Relaxed structures from a DFT study of these cases:
- an O vacancy near the interface of monoclinic HfO2(001) on amorphous SiO2
- an O vacancy with added 2 H near the interface of monoclinic HfO2(001) on amorphous SiO2

They can include metastable forms and reference structures, such as a clean host or a free molecule. Learned potentials proposed many of the starting structures, and made any amorphous part.

A periodic cell (HHf50O178Si39, charge -1), relaxed in r2SCAN:
268
Lattice="11.4649 0 0 0.1224 11.5557 0 0 0 26.6217" pbc="T T T"
O 10.485 1.809 0.113
O 0.491 4.066 0.07
O 2.877 8.631 0.103
O 7.916 8.819 0.114
O 3.437 11.312 0.089
O 1.155 6.727 0.201
O 6.15 4.152 0.311
O 2.769 2.282 0.511
O 9.615 5.304 0.519
O 0.582 9.297 0.512
O 7.452 0.232 0.633
Hf 5.674 11.397 0.681
O 5.439 6.994 0.777
Hf 3.527 6.766 0.968
Hf 9.982 9.006 0.969
Hf 0.771 2.224 1.228
Hf 7.754 4.484 1.252
Hf 9.118 0.777 1.411
Hf 4.717 3.18 1.379
Hf 0.115 5.579 1.583
Hf 2.396 10.089 1.555
Hf 6.807 7.981 1.685
O 1.178 0.302 1.778
O 8.302 2.677 1.813
O 3.598 4.88 1.755
O 5.832 9.718 1.887
O 10.615 7.346 2.001
O 5.464 1.439 2.362
O 10.121 10.68 2.398
O 7.735 6.159 2.472
O 0.902 3.765 2.55
O 3.278 8.346 2.579
O 10.806 1.739 2.748
O 8.6 8.663 2.726
O 6.285 4.012 2.831
O 1.67 6.265 2.818
O 3.842 10.96 2.787
O 3.534 2.843 3.233
O 10.312 5.108 3.231
O 8.136 0.553 3.296
O 1.236 9.728 3.279
O 5.88 7.576 3.511
Hf 7.132 2.288 3.696
Hf 2.608 4.607 3.703
Hf 9.479 6.965 3.716
Hf 0.326 11.55 3.662
Hf 4.824 9.344 3.758
Hf 3.963 1.047 4.036
Hf 1.763 7.923 4.139
Hf 8.657 10.294 4.104
Hf 10.849 3.347 4.163
Hf 6.306 5.68 4.183
O 1.925 0.782 4.412
O 8.843 3.035 4.509
O 4.308 5.383 4.48
O 6.642 10.03 4.458
O 11.216 7.548 4.565
O 5.856 1.308 5.039
O 10.538 10.543 5.049
O 1.301 3.627 5.107
O 8.211 5.921 5.121
O 3.639 8.24 5.169
O 11.138 1.461 5.345
O 6.59 3.773 5.396
O 2.052 6.071 5.423
O 8.937 8.379 5.377
O 4.362 10.716 5.359
O 3.585 2.035 5.913
O 1.352 8.959 5.93
O 8.269 11.283 5.938
O 10.488 4.372 5.969
O 5.945 6.575 6.065
Hf 1.579 1.728 6.297
Hf 6.268 10.948 6.31
Hf 8.467 4.047 6.361
Hf 3.914 6.345 6.393
Hf 10.838 8.607 6.353
Hf 9.893 0.405 6.723
Hf 5.307 2.74 6.729
Hf 0.763 5.054 6.803
Hf 7.689 7.335 6.8
Hf 3.097 9.64 6.759
O 2.125 11.433 7.042
O 8.953 2.223 7.132
O 4.354 4.522 7.149
O 6.697 9.109 7.104
O 11.305 6.847 7.241
O 10.872 10.262 7.648
O 6.198 1.035 7.663
O 1.645 3.339 7.72
O 8.564 5.643 7.773
O 3.995 7.941 7.778
O 4.769 10.506 7.946
O 0.088 1.281 7.956
O 7.006 3.616 8.007
O 9.336 8.182 8.036
O 2.436 5.904 8.057
O 8.82 0.071 8.532
O 2.001 9.289 8.523
O 4.271 2.423 8.553
O 11.149 4.699 8.632
O 6.66 7.024 8.698
Hf 7.903 1.863 8.919
Hf 1.076 11.105 8.887
Hf 3.313 4.2 8.999
Hf 5.654 8.794 8.963
Hf 10.213 6.507 9.09
Hf 4.69 0.587 9.3
Hf 0.151 2.886 9.388
Hf 9.368 9.811 9.377
Hf 7.091 5.195 9.457
Hf 2.484 7.544 9.481
O 2.693 0.247 9.669
O 7.375 9.532 9.731
O 9.626 2.438 9.867
O 5.083 4.882 9.878
O 0.521 7.083 9.93
O 11.255 10.118 10.207
O 6.58 0.827 10.259
O 2.015 3.165 10.317
O 8.961 5.348 10.39
O 4.425 7.721 10.407
O 7.319 3.279 10.549
O 5.12 10.22 10.533
O 0.449 0.981 10.551
O 2.82 5.588 10.662
O 9.68 7.908 10.727
O 4.305 1.603 11.082
O 2.103 8.814 11.131
O 8.959 10.932 11.147
O 11.244 3.857 11.274
Hf 2.298 1.195 11.545
Hf 9.204 3.622 11.606
O 6.705 6.092 11.552
Hf 7.041 10.455 11.62
Hf 4.696 5.898 11.667
Hf 0.092 8.22 11.73
Hf 6.122 2.175 11.814
Hf 10.749 11.51 11.84
Hf 3.848 9.448 11.932
Hf 1.54 4.576 12.072
O 7.496 8.758 12.384
O 3.008 11.124 12.351
O 4.993 3.833 12.504
Hf 8.363 7.024 12.488
O 1.443 6.844 12.591
O 10.99 9.806 12.712
O 9.641 1.649 12.759
O 7.216 0.645 12.875
O 2.531 2.864 12.864
O 3.991 7.679 13.013
O 7.606 3.046 13.06
O 9.325 4.933 13.115
O 5.44 10.492 13.125
O 0.684 0.638 13.151
O 10.452 7.063 13.197
O 3.266 5.369 13.306
O 4.793 1.564 13.608
Si 8.267 1.676 13.638
Si 3.993 3.059 13.564
Si 2.696 6.865 13.622
O 0.44 4.761 13.682
Si 10.559 5.58 13.976
Si 5.042 0.029 14.298
O 1.593 9.82 14.274
O 7.99 6.951 14.419
Si 0.817 11.282 14.486
O 10.766 11.016 15.047
O 3.883 3.449 15.077
O 2.265 7.402 15.082
O 3.915 11.077 15.14
O 8.282 1.611 15.248
O 6.174 0.232 15.419
O 8.931 9.112 15.529
O 10.367 5.422 15.569
Si 1.577 8.798 15.556
O 1.498 0.421 15.725
Si 8.08 7.736 15.845
O 11.486 8.634 15.933
Si 10.307 9.769 16.009
Si 6.976 1.369 16.241
O 6.122 2.76 16.317
Si 4.723 3.581 16.448
O 6.609 8.004 16.387
Si 2.869 11.133 16.361
O 4.842 5.151 16.695
O 2.376 9.615 16.711
O 8.918 6.905 17.009
Si 10.177 5.896 17.11
O 3.751 2.962 17.549
O 4.471 7.631 17.53
O 10.214 10.328 17.506
O 3.312 0.344 17.643
O 0.08 6.611 17.614
O 7.316 0.863 17.721
H 4.958 9.803 17.672
Si 4.18 6.118 17.843
Si 5.884 8.649 17.753
O 2.576 5.865 18.025
O 7.221 9.772 17.963
O 9.988 4.677 18.216
Si 3.203 1.756 18.427
Si 1.215 6.338 18.736
O 1.675 2.054 18.807
Si 7.361 11.119 18.761
Si 10.267 10.698 19.066
O 11.148 0.387 19.246
O 4.915 5.62 19.21
O 6.308 7.887 19.22
O 1.427 7.685 19.603
O 8.788 11.117 19.572
O 4.142 1.687 19.715
Si 10.691 4.381 19.685
O 0.633 5.183 19.718
O 6.113 11.322 19.808
Si 0.553 1.577 19.865
O 10.904 9.454 19.898
Si 5.991 6.537 19.992
O 11.018 2.835 20.056
O 7.32 5.638 20.279
Si 0.861 8.914 20.461
O 1.975 10.101 20.452
Si 4.992 0.702 20.656
O 9.735 4.903 20.886
O 1.341 1.016 21.201
O 5.981 1.647 21.517
Si 8.26 5.117 21.478
O 5.321 6.792 21.471
O 3.952 11.493 21.548
Si 2.337 11.227 21.57
O 5.136 4.119 21.96
O 0.647 8.481 22.023
O 7.692 3.695 22.091
Si 6.245 2.995 22.337
Si 4.973 5.638 22.526
O 8.275 6.256 22.665
O 1.805 10.611 23.011
O 3.502 5.766 23.131
Si 0.818 9.341 23.378
O 5.985 5.763 23.798
O 6.057 2.49 23.887
O 10.839 9.823 23.922
Si 7.347 6.586 23.961
O 10.101 0.679 24.334
O 7.022 8.133 24.278
O 11.193 2.969 24.43
O 1.702 4.617 24.411
O 8.306 10.326 24.476
O 3.534 1.419 24.587
Si 3.207 5.139 24.593
O 1.363 8.406 24.589
O 10.703 5.495 24.759
Si 9.826 10.721 24.781
Si 4.818 2.417 24.897
O 4.139 3.869 25
Si 0.302 4.336 25.078
Si 11.071 1.586 25.207
O 8.121 6.012 25.279
Si 7.258 9.384 25.289
O 1.116 1.056 25.658
O 3.433 6.208 25.727
O 5.949 10.211 25.709
Si 9.657 6.21 25.758
Si 2.75 1.081 25.969
O 10.116 7.72 25.991
Si 1.381 8.209 26.186
O 5.226 1.81 26.369
O 9.974 10.733 26.405

A periodic cell (HHf50O178Si39, charge -1), relaxed in r2SCAN:
268
Lattice="11.4649 0 0 0.1224 11.5557 0 0 0 26.6217" pbc="T T T"
O 10.489 1.858 0.107
O 0.53 4.101 0.054
O 2.881 8.662 0.094
O 7.934 8.854 0.119
O 3.439 11.335 0.09
O 1.17 6.757 0.197
O 6.147 4.18 0.309
O 2.772 2.306 0.521
O 9.642 5.314 0.532
O 0.585 9.328 0.51
O 7.443 0.263 0.639
Hf 5.667 11.416 0.695
O 5.455 7.025 0.756
Hf 3.543 6.796 0.94
Hf 9.993 9.033 0.975
Hf 0.775 2.247 1.221
Hf 7.758 4.504 1.241
Hf 9.122 0.798 1.402
Hf 4.721 3.208 1.393
Hf 2.4 10.112 1.549
Hf 0.133 5.602 1.579
O 3.602 4.915 1.747
Hf 6.822 7.999 1.68
O 1.18 0.324 1.774
O 8.304 2.699 1.807
O 5.85 9.735 1.892
O 10.63 7.371 2.003
O 5.471 1.461 2.377
O 10.128 10.701 2.405
O 0.911 3.787 2.543
O 7.747 6.176 2.465
O 3.286 8.366 2.567
O 10.81 1.761 2.741
O 8.612 8.681 2.726
O 6.293 4.033 2.827
O 1.672 6.287 2.823
O 3.859 10.982 2.771
O 3.544 2.87 3.237
O 10.327 5.129 3.231
O 8.145 0.572 3.292
O 1.247 9.749 3.278
O 5.888 7.59 3.501
Hf 0.208 0.017 3.657
Hf 7.14 2.305 3.691
Hf 2.614 4.632 3.7
Hf 9.492 6.981 3.712
Hf 4.832 9.36 3.747
Hf 3.974 1.065 4.031
Hf 1.772 7.944 4.132
Hf 8.667 10.312 4.1
Hf 10.857 3.366 4.156
Hf 6.317 5.697 4.178
O 1.935 0.803 4.401
O 8.853 3.053 4.504
O 4.319 5.4 4.475
O 6.652 10.042 4.452
O 11.226 7.562 4.565
O 5.866 1.322 5.039
O 10.548 10.558 5.048
O 1.309 3.644 5.101
O 8.222 5.935 5.119
O 3.647 8.255 5.16
O 11.146 1.477 5.336
O 4.368 10.733 5.343
O 6.6 3.788 5.39
O 2.062 6.084 5.421
O 8.948 8.392 5.375
O 3.594 2.048 5.908
O 1.361 8.97 5.926
O 8.277 11.299 5.932
O 10.497 4.387 5.966
O 5.955 6.589 6.059
Hf 1.588 1.74 6.288
Hf 10.849 8.617 6.348
Hf 6.276 10.96 6.298
Hf 8.478 4.058 6.356
Hf 3.925 6.356 6.385
Hf 9.903 0.419 6.713
Hf 5.318 2.751 6.722
Hf 3.106 9.653 6.747
Hf 0.774 5.064 6.797
Hf 7.702 7.343 6.795
O 2.127 11.442 7.026
O 8.963 2.236 7.128
O 4.365 4.534 7.143
O 6.707 9.116 7.09
O 11.321 6.858 7.243
O 10.879 10.273 7.643
O 6.21 1.045 7.657
O 1.652 3.35 7.711
O 8.577 5.649 7.776
O 4.003 7.952 7.766
O 0.096 1.291 7.945
O 4.778 10.518 7.922
O 7.014 3.624 8.002
O 9.35 8.188 8.032
O 2.446 5.912 8.054
O 8.829 0.082 8.519
O 4.28 2.432 8.54
O 2.013 9.298 8.515
O 11.154 4.705 8.63
O 6.666 7.027 8.689
Hf 7.907 1.87 8.913
Hf 5.662 8.8 8.941
Hf 1.086 11.114 8.877
Hf 3.323 4.205 8.991
Hf 10.229 6.512 9.084
Hf 4.701 0.595 9.285
Hf 0.16 2.891 9.381
Hf 9.388 9.827 9.357
Hf 7.096 5.2 9.455
Hf 2.494 7.551 9.47
O 2.701 0.267 9.643
O 7.394 9.533 9.704
O 9.634 2.434 9.866
O 5.09 4.874 9.879
O 0.532 7.085 9.937
O 11.269 10.124 10.201
O 6.587 0.834 10.251
O 2.024 3.172 10.303
O 8.964 5.374 10.412
O 4.432 7.726 10.394
O 0.455 0.988 10.537
O 7.329 3.283 10.544
O 5.13 10.22 10.492
O 2.832 5.594 10.664
O 9.697 7.912 10.723
O 4.313 1.615 11.064
O 2.113 8.814 11.121
O 8.969 10.954 11.122
O 11.255 3.847 11.271
Hf 2.309 1.202 11.528
O 6.708 6.092 11.526
Hf 9.211 3.602 11.607
Hf 7.063 10.45 11.584
Hf 4.702 5.89 11.67
Hf 0.119 8.233 11.734
Hf 6.119 2.184 11.812
Hf 10.751 11.526 11.833
Hf 3.871 9.44 11.903
Hf 1.558 4.574 12.063
O 7.528 8.741 12.344
O 3.024 11.119 12.301
Hf 8.408 7.009 12.381
O 4.995 3.836 12.536
O 1.465 6.873 12.615
O 10.971 9.818 12.703
O 9.633 1.641 12.804
O 2.539 2.869 12.847
O 7.21 0.654 12.868
O 4.024 7.676 13.001
O 5.481 10.487 13.037
O 0.7 0.632 13.121
O 7.606 3.056 13.054
O 9.351 4.914 13.096
O 10.476 7.049 13.176
O 3.277 5.374 13.313
O 4.782 1.56 13.596
Si 3.983 3.062 13.597
Si 2.725 6.876 13.629
Si 8.239 1.685 13.662
O 0.468 4.762 13.672
Si 10.578 5.563 13.955
Si 5.044 0.003 14.219
O 1.587 9.797 14.24
O 8.047 6.894 14.345
Si 0.851 11.278 14.456
O 3.915 10.917 14.956
O 3.803 3.411 15.112
O 2.343 7.425 15.102
O 10.811 11.022 15.06
O 8.171 1.644 15.277
O 6.135 0.184 15.377
O 8.998 9.077 15.44
O 10.381 5.363 15.547
O 1.569 0.433 15.647
Si 1.643 8.826 15.558
Si 8.227 7.664 15.74
O 0.093 8.643 15.969
Si 10.356 9.751 15.98
Si 6.843 1.351 16.243
Si 2.979 11.18 16.249
O 5.953 2.696 16.403
O 6.776 7.897 16.384
Si 4.514 3.486 16.575
O 2.465 9.67 16.68
O 4.73 5.097 16.751
O 9.03 6.914 16.962
Si 10.237 5.847 17.087
O 3.637 0.513 17.291
O 10.131 10.246 17.477
O 0.149 6.54 17.567
O 4.593 7.66 17.634
O 7.189 0.751 17.698
O 3.517 2.935 17.659
Si 6.088 8.296 17.779
Si 4.201 6.096 17.908
O 6.316 9.878 17.916
O 2.62 6.003 18.131
O 9.966 4.698 18.236
Si 3.099 1.524 18.559
O 1.474 1.953 18.659
Si 7.019 11.08 18.748
Si 1.194 6.329 18.78
Si 10.06 10.593 19.042
O 4.987 5.618 19.24
O 6.683 7.638 19.157
H 2.795 0.229 19.319
O 10.785 0.378 19.289
O 8.473 10.715 19.398
O 4.217 1.952 19.736
Si 10.687 4.358 19.69
O 0.653 5.117 19.701
O 1.278 7.664 19.666
Si 0.385 1.509 19.758
O 10.755 9.41 19.915
O 5.949 11.388 19.908
O 10.899 2.801 20.005
Si 6.152 6.388 20.033
O 7.389 5.412 20.337
Si 0.716 8.903 20.509
O 1.856 10.048 20.481
Si 4.857 0.856 20.712
O 9.817 4.905 20.954
O 1.121 0.987 21.138
O 5.477 6.79 21.467
Si 2.217 11.275 21.495
O 3.688 0.089 21.597
O 5.943 1.642 21.637
Si 8.348 5.019 21.576
O 5.26 4.157 22.01
O 0.504 8.486 22.071
O 7.797 3.606 22.209
Si 6.304 2.982 22.42
Si 5.048 5.67 22.552
O 8.292 6.214 22.704
O 1.712 10.655 22.973
O 3.552 5.797 23.091
Si 0.762 9.386 23.387
O 5.991 5.836 23.863
O 6.104 2.53 23.98
Si 7.38 6.613 23.997
O 10.794 9.847 23.979
O 10.099 0.729 24.343
O 7.098 8.175 24.271
O 11.233 3.004 24.416
O 1.706 4.702 24.369
O 8.277 10.418 24.509
O 3.547 1.451 24.6
Si 3.222 5.186 24.559
O 1.354 8.454 24.586
O 10.701 5.516 24.76
Si 9.803 10.784 24.809
Si 4.82 2.453 24.927
O 4.128 3.903 24.984
Si 0.328 4.377 25.064
Si 11.084 1.63 25.203
O 8.13 6.037 25.325
Si 7.265 9.424 25.302
O 1.12 1.086 25.667
O 3.449 6.256 25.694
O 5.935 10.212 25.73
Si 9.676 6.228 25.779
Si 2.756 1.107 25.974
O 10.131 7.739 26.006
Si 1.383 8.242 26.177
O 5.213 1.84 26.402
O 9.963 10.788 26.434

A periodic cell (HHf50O178Si39, charge -1), relaxed in r2SCAN:
268
Lattice="11.4649 0 0 0.1224 11.5557 0 0 0 26.6217" pbc="T T T"
O 10.478 1.817 0.099
O 0.502 4.072 0.053
O 2.869 8.639 0.087
O 7.918 8.83 0.112
O 3.435 11.315 0.087
O 1.156 6.733 0.192
O 6.14 4.157 0.303
O 2.766 2.287 0.514
O 9.62 5.295 0.523
O 0.576 9.303 0.503
O 7.439 0.242 0.626
Hf 5.663 11.398 0.685
O 5.441 7.004 0.766
Hf 3.528 6.774 0.948
Hf 9.983 9.008 0.965
Hf 0.765 2.228 1.216
Hf 7.747 4.485 1.24
Hf 9.113 0.776 1.398
Hf 4.713 3.186 1.381
Hf 2.393 10.091 1.545
Hf 0.12 5.582 1.573
O 3.596 4.89 1.746
Hf 6.812 7.981 1.678
O 1.177 0.306 1.772
O 8.298 2.679 1.803
O 5.844 9.721 1.889
O 10.621 7.349 1.999
O 5.464 1.442 2.364
O 10.122 10.683 2.397
O 0.906 3.769 2.539
O 7.739 6.159 2.464
O 3.281 8.352 2.567
O 10.806 1.743 2.739
O 8.606 8.664 2.724
O 6.287 4.016 2.824
O 1.67 6.271 2.812
O 3.849 10.964 2.773
O 3.539 2.851 3.233
O 10.322 5.112 3.228
O 8.137 0.554 3.287
O 1.238 9.731 3.272
O 5.885 7.578 3.503
Hf 0.206 0 3.654
Hf 7.138 2.291 3.686
Hf 2.612 4.616 3.694
Hf 9.489 6.967 3.711
Hf 4.83 9.348 3.747
Hf 3.97 1.05 4.028
Hf 1.768 7.928 4.129
Hf 8.664 10.297 4.098
Hf 10.857 3.35 4.154
Hf 6.314 5.684 4.175
O 1.932 0.783 4.404
O 8.851 3.038 4.5
O 4.316 5.39 4.47
O 6.65 10.029 4.454
O 11.223 7.551 4.564
O 5.864 1.31 5.033
O 10.547 10.545 5.047
O 1.308 3.631 5.097
O 8.22 5.923 5.116
O 3.645 8.243 5.158
O 11.146 1.464 5.339
O 4.369 10.72 5.348
O 6.598 3.776 5.385
O 2.06 6.074 5.413
O 8.948 8.381 5.376
O 3.594 2.035 5.907
O 1.361 8.964 5.923
O 8.279 11.288 5.932
O 10.497 4.376 5.961
O 5.956 6.581 6.058
Hf 1.589 1.728 6.289
Hf 10.849 8.611 6.349
Hf 6.278 10.952 6.299
Hf 8.477 4.048 6.35
Hf 3.925 6.35 6.381
Hf 9.905 0.406 6.717
Hf 5.318 2.741 6.718
Hf 3.106 9.644 6.749
Hf 0.774 5.055 6.791
Hf 7.702 7.337 6.794
O 2.137 11.437 7.039
O 8.966 2.224 7.123
O 4.364 4.524 7.133
O 6.715 9.115 7.098
O 11.322 6.851 7.239
O 10.886 10.265 7.65
O 6.213 1.038 7.655
O 1.656 3.343 7.707
O 8.579 5.644 7.767
O 4.008 7.947 7.766
O 4.782 10.511 7.934
O 0.102 1.28 7.954
O 7.019 3.619 7.993
O 2.448 5.91 8.043
O 9.353 8.185 8.039
O 8.833 0.072 8.529
O 4.286 2.426 8.543
O 2.01 9.291 8.514
O 11.163 4.701 8.623
O 6.674 7.029 8.687
Hf 7.916 1.866 8.908
Hf 1.092 11.107 8.888
Hf 3.33 4.206 8.984
Hf 5.672 8.801 8.95
Hf 10.237 6.509 9.084
Hf 4.709 0.59 9.29
Hf 0.171 2.888 9.377
Hf 7.108 5.199 9.444
Hf 9.39 9.819 9.375
Hf 2.5 7.547 9.468
O 2.71 0.248 9.667
O 7.397 9.529 9.731
O 9.644 2.436 9.853
O 5.101 4.887 9.858
O 0.538 7.083 9.938
O 11.273 10.121 10.216
O 6.598 0.831 10.251
O 2.038 3.169 10.299
O 8.978 5.364 10.39
O 4.441 7.73 10.388
O 7.337 3.283 10.532
O 5.141 10.226 10.518
O 0.468 0.985 10.561
O 2.841 5.602 10.644
O 9.7 7.911 10.736
O 4.322 1.606 11.071
O 2.122 8.824 11.12
O 8.982 10.933 11.153
O 11.266 3.855 11.255
Hf 2.32 1.201 11.541
O 6.728 6.097 11.525
Hf 9.226 3.614 11.59
Hf 4.72 5.911 11.647
Hf 7.068 10.446 11.618
Hf 0.122 8.227 11.742
Hf 6.136 2.184 11.8
Hf 3.867 9.456 11.911
Hf 10.773 11.512 11.856
Hf 1.564 4.589 12.047
Hf 8.418 7.012 12.422
O 7.52 8.742 12.383
O 3.02 11.129 12.352
O 5.013 3.849 12.487
O 1.484 6.873 12.605
O 11.014 9.811 12.737
O 9.653 1.649 12.776
O 2.546 2.881 12.842
O 7.226 0.66 12.87
O 7.617 3.062 13.042
O 4.041 7.689 12.99
O 9.37 4.917 13.082
O 5.458 10.509 13.095
O 0.69 0.634 13.183
O 10.495 7.043 13.179
O 3.303 5.384 13.285
O 4.79 1.596 13.597
Si 8.27 1.697 13.639
Si 4 3.1 13.552
Si 2.745 6.884 13.619
O 0.484 4.76 13.653
Si 10.593 5.553 13.97
Si 5.046 0.055 14.254
O 1.621 9.83 14.321
O 8.098 6.887 14.379
Si 0.848 11.289 14.526
O 3.859 3.497 15.064
O 2.376 7.442 15.084
O 3.948 11.068 15.114
O 10.828 11.012 15.159
O 8.251 1.67 15.257
O 6.177 0.267 15.37
O 10.393 5.333 15.544
O 9.037 9.076 15.454
Si 1.661 8.806 15.608
O 1.553 0.459 15.735
Si 8.326 7.637 15.788
O 0.119 8.623 16.021
Si 10.378 9.721 16.06
Si 6.913 1.433 16.203
O 6.055 2.808 16.312
Si 4.671 3.665 16.446
O 6.883 7.859 16.448
Si 2.929 11.18 16.353
O 4.899 5.242 16.641
O 2.484 9.654 16.734
O 9.186 6.935 16.98
Si 10.386 5.828 17.115
O 3.436 0.429 17.591
O 3.673 3.072 17.555
O 0.331 6.354 17.571
O 4.647 7.791 17.581
O 10.114 10.152 17.578
O 7.163 0.877 17.692
O 2.658 6.066 17.78
Si 4.229 6.22 17.787
Si 6.155 8.359 17.782
O 6.413 9.948 17.84
O 9.958 4.673 18.228
Si 3.115 1.821 18.388
O 1.536 1.894 18.669
Si 7.014 11.172 18.705
Si 1.442 6.37 18.936
O 5 5.698 19.125
Si 10.026 10.684 19.093
O 10.814 0.455 19.163
O 6.663 7.749 19.213
O 0.843 7.893 19.341
O 8.444 10.903 19.416
Si 10.704 4.399 19.673
O 0.656 5.12 19.726
Si 0.381 1.538 19.76
O 3.957 1.822 19.751
O 5.868 11.423 19.814
O 10.938 2.829 20.008
Si 6.111 6.446 20.004
H 2.496 6.453 20.028
O 10.624 9.668 20.19
O 7.339 5.455 20.311
O 1.807 10.093 20.424
Si 0.61 8.965 20.459
Si 4.779 0.811 20.69
O 9.774 4.882 20.932
O 1.139 0.985 21.112
O 5.408 6.801 21.437
O 3.634 0.002 21.538
Si 8.307 5.026 21.528
Si 2.15 11.229 21.527
O 5.832 1.676 21.553
O 5.175 4.164 21.971
O 0.557 8.446 22.019
O 7.72 3.609 22.143
Si 6.23 2.999 22.368
Si 4.988 5.683 22.52
O 8.268 6.2 22.683
O 1.66 10.625 22.985
O 3.512 5.809 23.107
Si 0.731 9.314 23.363
O 5.964 5.817 23.817
O 6.056 2.497 23.916
O 10.755 9.77 23.943
Si 7.354 6.588 23.973
O 10.12 0.671 24.322
O 7.072 8.149 24.265
O 11.212 2.967 24.416
O 1.694 4.659 24.383
O 8.261 10.392 24.498
O 3.526 1.427 24.588
Si 3.204 5.167 24.562
O 1.334 8.413 24.577
O 10.684 5.486 24.754
Si 9.797 10.733 24.787
Si 4.801 2.432 24.905
O 4.12 3.884 24.971
Si 0.306 4.343 25.06
Si 11.076 1.589 25.197
O 8.109 6.009 25.302
Si 7.25 9.398 25.293
O 1.115 1.059 25.668
O 3.435 6.223 25.709
O 5.923 10.192 25.722
Si 9.652 6.202 25.764
Si 2.749 1.086 25.971
O 10.111 7.71 26.001
Si 1.372 8.216 26.171
O 5.207 1.82 26.376
O 9.958 10.746 26.411
